Relaxed point defects in Re2Si (I4/mmm)

Each is one defect in a periodic cell, named by the atoms that it adds and removes. Nearby atoms may have rearranged, and its site needn't be the most stable one. Unless it was free, the lattice is the bulk crystal's, which may come from another functional.

One Re vacancy (Re33Si17), relaxed in r2SCAN:
50
Lattice="0 0 -9.5112 -7.2865 4.3719 4.7556 4.3719 7.2865 -4.7556" pbc="T T T"
Re 2.898 5.826 -12.724
Re 1.443 4.348 -11.047
Re 1.363 7.305 -11.012
Si 3.03 5.953 -9.696
Si 0.013 2.907 -9.482
Si 0.002 5.833 -9.523
Si -0.03 8.783 -9.469
Si 0 0 -9.426
Re -1.46 1.474 -7.968
Re -1.454 4.394 -8.024
Re 1.487 4.43 -8.041
Re -1.461 7.264 -8.024
Re 1.494 7.298 -8.017
Re -1.455 10.185 -7.968
Re -2.939 2.929 -6.291
Re 0.018 3.009 -6.256
Re -2.935 5.811 -6.278
Re 0.02 5.848 -6.278
Re -2.933 8.649 -6.256
Re 0.024 8.73 -6.291
Re 2.925 5.841 -6.245
Si -1.334 1.342 -4.941
Si -1.581 10.316 -4.941
Si -1.454 4.37 -4.767
Si -1.461 7.289 -4.767
Si -4.379 4.359 -4.726
Si 1.496 4.402 -4.713
Si -4.411 7.256 -4.713
Si 1.464 7.299 -4.726
Re -2.856 2.885 -3.285
Re 0.011 2.878 -3.262
Re -2.892 5.826 -3.268
Re -0.022 5.833 -3.268
Re -2.926 8.78 -3.262
Re -0.058 8.773 -3.285
Re 0 0 -3.231
Re -5.813 5.832 -3.212
Re -1.446 1.447 -1.489
Re -4.278 4.354 -1.501
Re -1.439 4.352 -1.522
Re -4.358 7.31 -1.536
Re -1.476 7.307 -1.522
Re -1.469 10.211 -1.489
Si -5.945 5.706 -0.185
Si -2.884 2.876 0.042
Si -2.917 5.825 -0.012
Si -2.927 8.751 0.029
Re -4.408 4.361 1.494
Re -4.401 7.228 1.471
Re -5.839 5.818 3.267

One Si vacancy (Re34Si16), relaxed in r2SCAN:
50
Lattice="0 0 -9.5112 -7.2865 4.3719 4.7556 4.3719 7.2865 -4.7556" pbc="T T T"
Re 2.902 5.816 -12.743
Re 1.46 4.375 -11.021
Re 1.447 7.287 -11.015
Si -0.003 2.837 -9.511
Si 0.006 5.823 -9.511
Si 2.934 5.85 -9.511
Si 0.005 8.747 -9.511
Re -1.471 1.469 -7.988
Re -1.451 4.368 -8.008
Re 1.46 4.375 -8.002
Re -1.464 7.29 -8.008
Re 1.447 7.287 -8.007
Re -1.444 10.189 -7.988
Re 0 0 -6.336
Re -2.911 2.912 -6.265
Re 0.001 2.925 -6.26
Re -2.918 5.823 -6.259
Re 0.004 5.836 -6.259
Re 2.902 5.816 -6.279
Re -2.915 8.734 -6.26
Re -0.003 8.746 -6.265
Si -1.436 1.438 -4.756
Si -4.45 4.375 -4.756
Si -1.464 4.365 -4.756
Si 1.461 4.367 -4.756
Si -4.375 7.292 -4.756
Si -1.451 7.293 -4.756
Si 1.535 7.283 -4.756
Si -1.478 10.22 -4.756
Re 0.001 2.925 -3.251
Re -2.918 5.823 -3.252
Re 0.004 5.836 -3.252
Re -2.915 8.734 -3.251
Re 0 0 -3.175
Re -2.911 2.912 -3.246
Re -5.817 5.843 -3.232
Re -0.003 8.746 -3.246
Re -1.471 1.469 -1.524
Re -4.362 4.371 -1.504
Re -1.451 4.368 -1.504
Re -4.374 7.283 -1.509
Re -1.464 7.29 -1.504
Re -1.444 10.189 -1.524
Si -2.92 2.911 0
Si -5.848 5.808 0
Si -2.921 5.836 0
Si -2.911 8.822 0
Re -4.362 4.371 1.504
Re -4.374 7.283 1.509
Re -5.817 5.843 3.232
